Relaxed surfaces of LiSr2Ge3 (Pnnm)

Miller indices refer to the conventional cell with roughly a = 11.2 Å, b = 11.9 Å, c = 4.6 Å. A slab's termination, or an adsorbate's site, needn't be the most stable one. Unless it was free, the lattice is the bulk crystal's, which may come from another functional.

A (100) slab (12 Ge, 4 Li and 8 Sr atoms), relaxed in RPBE with the first 9 atoms held:
24
Lattice="4.6962 0 0 0 12.0511 0 0 0 26.2661" pbc="T T F"
Sr 0 0.859 11.301
Ge 0 4.381 12.062
Ge 2.348 10.407 12.152
Sr 2.348 6.885 12.913
Li 2.348 3.447 13.353
Ge 2.348 0.51 13.694
Sr 0 10.241 14.364
Ge 0 4.817 14.562
Ge 0 7.234 15.305
Ge 0 5.875 8.149
Li 0 11.756 8.229
Sr 2.348 7.91 8.355
Ge 2.348 1.059 8.866
Sr 2.348 4.103 9.561
Ge 2.348 10.803 9.605
Ge 0 6.556 10.535
Li 0 9.375 10.859
Sr 0 1.832 15.686
Ge 2.348 11.519 16.143
Li 2.348 8.634 16.533
Sr 2.348 5.214 17.038
Ge 0 7.546 17.766
Ge 2.348 1.229 17.976
Sr 0 10.922 18.407

A (100) slab (12 Ge, 4 Li and 8 Sr atoms), relaxed in RPBE with the first 12 atoms held:
24
Lattice="4.6962 0 0 0 12.0511 0 0 0 26.2661" pbc="T T F"
Ge 0 5.875 6.899
Li 0 11.756 6.979
Sr 2.348 7.91 7.105
Ge 2.348 1.059 7.616
Sr 2.348 4.103 8.311
Ge 2.348 10.803 8.355
Ge 0 6.556 9.285
Li 0 9.375 9.609
Sr 0 0.859 10.051
Ge 0 4.381 10.812
Ge 2.348 10.407 10.902
Sr 2.348 6.885 11.663
Li 2.348 3.341 12.066
Ge 2.348 0.459 12.449
Sr 0 10.116 13.076
Ge 0 4.724 13.303
Ge 0 7.162 14.095
Sr 0 1.737 14.447
Ge 2.348 11.417 14.871
Li 2.348 8.538 15.284
Sr 2.348 5.126 15.787
Ge 0 7.444 16.558
Ge 2.348 1.113 16.722
Sr 0 10.815 17.147

A (100) slab (12 Ge, 4 Li and 8 Sr atoms), relaxed in RPBE with the first 12 atoms held:
24
Lattice="4.6962 0 0 0 12.0511 0 0 0 26.2661" pbc="T T F"
Sr 0 10.922 6.609
Ge 2.348 1.229 7.04
Ge 0 7.546 7.25
Sr 2.348 5.214 7.978
Li 2.348 8.634 8.483
Ge 2.348 11.519 8.873
Sr 0 1.832 9.33
Ge 0 7.234 9.711
Ge 0 4.817 10.454
Sr 0 10.241 10.652
Ge 2.348 0.51 11.322
Li 2.348 3.447 11.663
Sr 2.348 6.987 12.118
Ge 2.348 10.427 12.826
Ge 0 4.495 12.989
Sr 0 1.065 13.59
Li 0 9.505 14.171
Ge 0 6.682 14.489
Ge 2.348 10.922 15.353
Sr 2.348 4.242 15.478
Ge 2.348 1.191 16.019
Sr 2.348 8.052 16.667
Li 0 11.886 16.667
Ge 0 6.022 16.881

A (100) slab with H added as an adsorbate (24 Ge, 1 H, 8 Li and 16 Sr atoms), relaxed in RPBE with the first 24 atoms held:
49
Lattice="9.3925 0 0 0 12.0511 0 0 0 26.2661" pbc="T T F"
Sr 0 10.922 6.609
Sr 4.696 10.922 6.609
Ge 2.348 1.229 7.04
Ge 7.044 1.229 7.04
Ge 0 7.546 7.25
Ge 4.696 7.546 7.25
Sr 2.348 5.214 7.978
Sr 7.044 5.214 7.978
Li 2.348 8.634 8.483
Li 7.044 8.634 8.483
Ge 2.348 11.519 8.873
Ge 7.044 11.519 8.873
Sr 0 1.832 9.33
Sr 4.696 1.832 9.33
Ge 0 7.234 9.711
Ge 4.696 7.234 9.711
Ge 0 4.817 10.454
Ge 4.696 4.817 10.454
Sr 0 10.241 10.652
Sr 4.696 10.241 10.652
Ge 2.348 0.51 11.322
Ge 7.044 0.51 11.322
Li 2.348 3.447 11.663
Li 7.044 3.447 11.663
Sr 2.343 6.972 12.105
Sr 7.05 6.972 12.105
Ge 2.352 10.411 12.818
Ge 7.041 10.412 12.818
Ge 0.001 4.476 12.974
Ge 4.697 4.469 13.035
Sr 0.001 1.023 13.577
Sr 4.697 1.05 13.59
Li 4.698 9.481 14.116
Li 0 9.479 14.152
Ge 4.697 6.658 14.447
Ge 0.001 6.661 14.474
Ge 2.353 10.883 15.345
Ge 7.044 10.882 15.346
Sr 2.251 4.205 15.441
Sr 7.144 4.205 15.441
Ge 2.357 1.151 16.009
Ge 7.041 1.151 16.009
Sr 2.403 7.955 16.527
Sr 6.992 7.954 16.53
Li 0.003 11.852 16.661
Li 4.7 11.851 16.653
Ge 4.697 5.711 16.876
Ge 0.001 6.024 16.887
H 4.695 7.238 17.557

A (100) slab with H added as an adsorbate (24 Ge, 1 H, 8 Li and 16 Sr atoms), relaxed in RPBE with the first 24 atoms held:
49
Lattice="9.3925 0 0 0 12.0511 0 0 0 26.2661" pbc="T T F"
Ge 0 5.875 6.899
Ge 4.696 5.875 6.899
Li 0 11.756 6.979
Li 4.696 11.756 6.979
Sr 2.348 7.91 7.105
Sr 7.044 7.91 7.105
Ge 2.348 1.059 7.616
Ge 7.044 1.059 7.616
Sr 2.348 4.103 8.311
Sr 7.044 4.103 8.311
Ge 2.348 10.803 8.355
Ge 7.044 10.803 8.355
Ge 0 6.556 9.285
Ge 4.696 6.556 9.285
Li 0 9.375 9.609
Li 4.696 9.375 9.609
Sr 0 0.859 10.051
Sr 4.696 0.859 10.051
Ge 0 4.381 10.812
Ge 4.696 4.381 10.812
Ge 2.348 10.407 10.902
Ge 7.044 10.407 10.902
Sr 2.348 6.885 11.663
Sr 7.044 6.885 11.663
Li 2.356 3.345 12.076
Li 7.037 3.346 12.079
Ge 2.343 0.456 12.462
Ge 7.05 0.456 12.462
Sr 0 10.152 13.038
Sr 4.696 10.124 13.083
Ge 0.001 4.731 13.337
Ge 4.696 4.711 13.308
Ge 0 7.163 14.039
Ge 4.696 7.159 14.078
Sr 0 1.747 14.452
Sr 4.696 1.725 14.459
Ge 2.332 11.408 14.893
Ge 7.06 11.407 14.893
Li 2.378 8.542 15.298
Li 7.014 8.542 15.295
Sr 2.362 5.165 15.736
Sr 7.032 5.165 15.735
Ge 4.697 7.474 16.541
Ge -0.001 7.617 16.521
Ge 2.353 1.14 16.727
Ge 7.04 1.139 16.727
H 9.389 6.07 17.113
Sr 0 10.935 17.199
Sr 4.696 10.859 17.159
